Relaxed structures: Fm-3m LiF(100) on P-43m Cu3NbS4(100)

8 cells of LiF(100) on 2 of Cu3NbS4(100), with [010] along [011]; the film is strained by −2.9% and −2.9% in the plane and +2.3% along its normal. The learned potential PET-MAD placed the film on the substrate, for up to three pairs of terminations. DFT then relaxed up to 6 Å on each side of the interface, with the rest of the substrate held and the rest of the film rigid, and the same atoms of each slab alone.

The interface (24 Cu, 72 F, 72 Li, 8 Nb and 32 S atoms), relaxed in r2SCAN+rVV10:
208
Lattice="5.4478 5.4478 0 -5.4478 5.4478 0 0 0 53.76" pbc="T T F"
Cu 2.723 2.729 7.152
S 1.376 1.378 8.312
S -1.334 4.114 8.315
S 1.337 6.786 8.313
S -1.372 9.522 8.31
Nb -2.721 2.725 9.496
Cu 0 2.785 9.644
Cu -2.665 5.447 9.642
Cu 2.659 5.452 9.643
Cu 0.005 8.108 9.646
Nb 2.727 2.726 9.68
S 4.041 6.854 10.896
S 1.407 9.488 10.896
S 1.392 4.055 11
S -1.394 6.839 11.002
Cu -2.723 2.725 12.293
Cu 2.723 2.725 12.366
S 1.389 1.389 13.718
S -1.389 4.059 13.718
S 4.058 4.059 13.718
S 1.389 6.837 13.718
Nb -2.724 2.724 15.052
Cu 0 2.724 15.052
Nb 2.724 2.724 15.052
Cu -2.724 5.448 15.052
Cu 2.724 5.448 15.052
Cu 0 8.172 15.052
S -1.389 1.389 16.387
S -4.059 4.059 16.387
S 1.389 4.059 16.387
S -1.389 6.837 16.387
Cu -2.724 2.724 17.776
Cu 2.724 2.724 17.776
S 1.389 1.389 19.166
S -1.389 4.059 19.166
S 4.058 4.059 19.166
S 1.389 6.837 19.166
Nb -2.724 2.724 20.5
Cu 0 2.724 20.5
Nb 2.724 2.724 20.5
Cu -2.724 5.448 20.5
Cu 2.724 5.448 20.5
Cu 0 8.172 20.5
S -1.389 1.389 21.835
S -4.059 4.059 21.835
S 1.389 4.059 21.835
S -1.389 6.837 21.835
Cu 2.72 8.168 23.178
Cu 2.719 2.721 23.268
S -1.387 4.066 24.538
S 1.37 6.825 24.534
S 1.401 1.408 24.66
S 4.027 4.036 24.663
Nb 2.713 8.17 25.846
Cu -0.006 2.789 25.909
Cu 2.639 5.441 25.908
Cu -2.664 5.45 25.905
Cu -0.015 8.097 25.906
Nb 2.713 2.721 26.067
S 4.046 6.831 27.217
S 1.372 9.507 27.212
S 1.317 4.113 27.258
S -1.342 6.775 27.258
Cu 2.698 8.16 28.389
Li 1.313 4.065 30.192
Li -1.423 6.8 30.189
Li 1.314 1.354 30.336
F -0.082 2.711 30.33
F 2.668 2.709 30.326
Li 4.023 4.063 30.334
F -2.777 5.407 30.328
F 5.393 5.433 30.349
F 2.667 5.46 30.33
F -0.029 8.156 30.329
F 2.669 8.157 30.31
F -0.055 5.433 30.357
Li 4.087 6.738 30.412
Li 1.252 9.573 30.406
Li -1.357 4.133 30.465
Li 1.246 6.735 30.458
Li 2.667 2.709 32.323
F 1.302 1.345 32.369
Li -0.038 2.714 32.358
F -1.426 4.064 32.388
F 1.304 4.073 32.383
F 4.032 4.074 32.369
Li -0.057 5.434 32.378
Li 2.662 5.414 32.358
Li 5.391 5.432 32.386
Li -2.777 5.452 32.362
F -1.417 6.793 32.383
F 1.313 6.803 32.386
F 4.023 6.801 32.378
Li -0.076 8.152 32.359
F 1.312 9.512 32.377
Li 2.666 8.157 32.465
Li 1.308 1.353 34.407
F -0.06 2.708 34.41
F 2.666 2.709 34.41
Li -1.415 4.077 34.423
Li 1.307 4.067 34.397
Li 4.022 4.066 34.405
F -2.783 5.431 34.409
F -0.058 5.433 34.411
F 2.668 5.435 34.409
F 5.39 5.433 34.406
Li -1.424 6.799 34.398
Li 1.298 6.789 34.422
Li 4.032 6.79 34.417
F -0.056 8.159 34.409
F 2.666 8.157 34.419
Li 1.299 9.523 34.419
F 1.303 1.347 36.441
Li -0.059 2.709 36.441
Li 2.665 2.709 36.441
F -1.421 4.071 36.441
F 1.303 4.071 36.441
F 4.027 4.071 36.441
Li -2.783 5.433 36.441
Li -0.059 5.433 36.441
Li 2.665 5.433 36.441
Li 5.389 5.433 36.441
F -1.421 6.795 36.441
F 1.303 6.795 36.441
F 4.027 6.795 36.441
Li -0.059 8.157 36.441
Li 2.665 8.157 36.441
F 1.303 9.519 36.441
Li 1.303 1.347 38.47
F -0.059 2.709 38.47
F 2.665 2.709 38.47
Li -1.421 4.071 38.47
Li 1.303 4.071 38.47
Li 4.027 4.071 38.47
F -2.783 5.433 38.47
F -0.059 5.433 38.47
F 2.665 5.433 38.47
F 5.389 5.433 38.47
Li -1.421 6.795 38.47
Li 1.303 6.795 38.47
Li 4.027 6.795 38.47
F -0.059 8.157 38.47
F 2.665 8.157 38.47
Li 1.303 9.519 38.47
F 1.303 1.347 40.498
Li -0.059 2.709 40.498
Li 2.665 2.709 40.498
F -1.421 4.071 40.498
F 1.303 4.071 40.498
F 4.027 4.071 40.498
Li -2.783 5.433 40.498
Li -0.059 5.433 40.498
Li 2.665 5.433 40.498
Li 5.389 5.433 40.498
F -1.421 6.795 40.498
F 1.303 6.795 40.498
F 4.027 6.795 40.498
Li -0.059 8.157 40.498
Li 2.665 8.157 40.498
F 1.303 9.519 40.498
Li 1.303 1.347 42.526
F -0.059 2.709 42.526
F 2.665 2.709 42.526
Li -1.421 4.071 42.526
Li 1.303 4.071 42.526
Li 4.027 4.071 42.526
F -2.783 5.433 42.526
F -0.059 5.433 42.526
F 2.665 5.433 42.526
F 5.389 5.433 42.526
Li -1.421 6.795 42.526
Li 1.303 6.795 42.526
Li 4.027 6.795 42.526
F -0.059 8.157 42.526
F 2.665 8.157 42.526
Li 1.303 9.519 42.526
F 1.306 1.347 44.562
Li -0.056 2.71 44.568
Li 2.668 2.71 44.568
F -1.418 4.071 44.562
F 1.306 4.071 44.562
F 4.03 4.071 44.562
Li -2.78 5.434 44.568
Li -0.056 5.434 44.568
Li 2.668 5.434 44.568
Li 5.392 5.434 44.568
F -1.418 6.795 44.562
F 1.306 6.795 44.562
F 4.03 6.795 44.562
Li -0.056 8.157 44.568
Li 2.668 8.157 44.568
F 1.306 9.519 44.562
Li 1.306 1.345 46.545
Li -1.418 4.069 46.545
Li 1.306 4.069 46.545
Li 4.03 4.069 46.545
Li -1.418 6.793 46.545
Li 1.306 6.793 46.545
Li 4.03 6.793 46.545
Li 1.306 9.517 46.545
F -0.054 2.709 46.627
F 2.669 2.709 46.627
F -2.778 5.433 46.627
F -0.054 5.433 46.627
F 2.669 5.433 46.627
F 5.393 5.433 46.627
F -0.055 8.157 46.627
F 2.669 8.157 46.627

The strained slab of Fm-3m LiF(100) alone (72 F and 72 Li atoms), relaxed in r2SCAN+rVV10:
144
Lattice="5.4478 5.4478 0 -5.4478 5.4478 0 0 0 30.24" pbc="T T F"
Li 1.299 1.347 7.039
F -0.063 2.709 6.979
F 2.661 2.709 6.981
Li -1.424 4.069 7.04
Li 1.299 4.071 7.039
Li 4.024 4.071 7.038
F -2.786 5.433 6.981
F -0.062 5.433 6.98
F 2.662 5.433 6.98
F 5.386 5.433 6.98
Li -1.424 6.794 7.038
Li 1.299 6.795 7.038
Li 4.024 6.795 7.039
F -0.063 8.157 6.979
F 2.661 8.157 6.98
Li 1.299 9.519 7.039
F 1.299 1.347 9.031
Li -0.064 2.709 9.025
Li 2.661 2.709 9.016
F -1.425 4.071 9.031
F 1.299 4.071 9.031
F 4.023 4.072 9.031
Li -2.788 5.433 9.019
Li -0.064 5.434 9.017
Li 2.661 5.433 9.019
Li 5.384 5.433 9.02
F -1.425 6.795 9.031
F 1.299 6.795 9.031
F 4.023 6.795 9.031
Li -0.063 8.157 9.021
Li 2.66 8.157 9.02
F 1.299 9.519 9.031
Li 1.298 1.348 11.062
F -0.064 2.709 11.061
F 2.66 2.71 11.062
Li -1.426 4.072 11.062
Li 1.298 4.072 11.06
Li 4.021 4.071 11.062
F -2.788 5.434 11.062
F -0.064 5.433 11.062
F 2.66 5.434 11.062
F 5.384 5.434 11.062
Li -1.427 6.796 11.061
Li 1.297 6.795 11.062
Li 4.021 6.795 11.063
F -0.064 8.157 11.062
F 2.66 8.157 11.062
Li 1.297 9.519 11.062
F 1.297 1.348 13.092
Li -0.065 2.71 13.092
Li 2.659 2.71 13.092
F -1.427 4.072 13.092
F 1.297 4.072 13.092
F 4.021 4.072 13.092
Li -2.789 5.434 13.092
Li -0.065 5.434 13.092
Li 2.659 5.434 13.092
Li 5.383 5.434 13.092
F -1.427 6.795 13.092
F 1.297 6.795 13.092
F 4.021 6.795 13.092
Li -0.065 8.157 13.092
Li 2.659 8.157 13.092
F 1.297 9.519 13.092
Li 1.297 1.348 15.12
F -0.065 2.71 15.12
F 2.659 2.71 15.12
Li -1.427 4.072 15.12
Li 1.297 4.072 15.12
Li 4.021 4.072 15.12
F -2.789 5.434 15.12
F -0.065 5.434 15.12
F 2.659 5.434 15.12
F 5.383 5.434 15.12
Li -1.427 6.795 15.12
Li 1.297 6.795 15.12
Li 4.021 6.795 15.12
F -0.065 8.157 15.12
F 2.659 8.157 15.12
Li 1.297 9.519 15.12
F 1.297 1.348 17.149
Li -0.065 2.71 17.149
Li 2.659 2.71 17.149
F -1.427 4.072 17.149
F 1.297 4.072 17.149
F 4.021 4.072 17.149
Li -2.789 5.434 17.149
Li -0.065 5.434 17.149
Li 2.659 5.434 17.149
Li 5.383 5.434 17.149
F -1.427 6.795 17.149
F 1.297 6.795 17.149
F 4.021 6.795 17.149
Li -0.065 8.157 17.149
Li 2.659 8.157 17.149
F 1.297 9.519 17.149
Li 1.297 1.348 19.177
F -0.065 2.71 19.177
F 2.659 2.71 19.177
Li -1.427 4.072 19.177
Li 1.297 4.072 19.177
Li 4.021 4.072 19.177
F -2.789 5.434 19.177
F -0.065 5.434 19.177
F 2.659 5.434 19.177
F 5.383 5.434 19.177
Li -1.427 6.795 19.177
Li 1.297 6.795 19.177
Li 4.021 6.795 19.177
F -0.065 8.157 19.177
F 2.659 8.157 19.177
Li 1.297 9.519 19.177
F 1.3 1.347 21.213
Li -0.062 2.71 21.218
Li 2.662 2.71 21.218
F -1.424 4.071 21.213
F 1.3 4.071 21.213
F 4.024 4.071 21.213
Li -2.786 5.434 21.218
Li -0.062 5.434 21.218
Li 2.662 5.434 21.218
Li 5.386 5.434 21.218
F -1.424 6.795 21.213
F 1.3 6.795 21.213
F 4.024 6.795 21.213
Li -0.062 8.158 21.218
Li 2.662 8.158 21.218
F 1.3 9.519 21.213
Li 1.3 1.345 23.195
Li -1.424 4.069 23.195
Li 1.3 4.069 23.195
Li 4.024 4.069 23.195
Li -1.424 6.793 23.195
Li 1.3 6.793 23.195
Li 4.024 6.793 23.195
Li 1.3 9.517 23.195
F -0.06 2.709 23.277
F 2.663 2.71 23.277
F -2.784 5.433 23.277
F -0.06 5.433 23.277
F 2.663 5.433 23.277
F 5.387 5.433 23.277
F -0.06 8.157 23.277
F 2.663 8.157 23.277
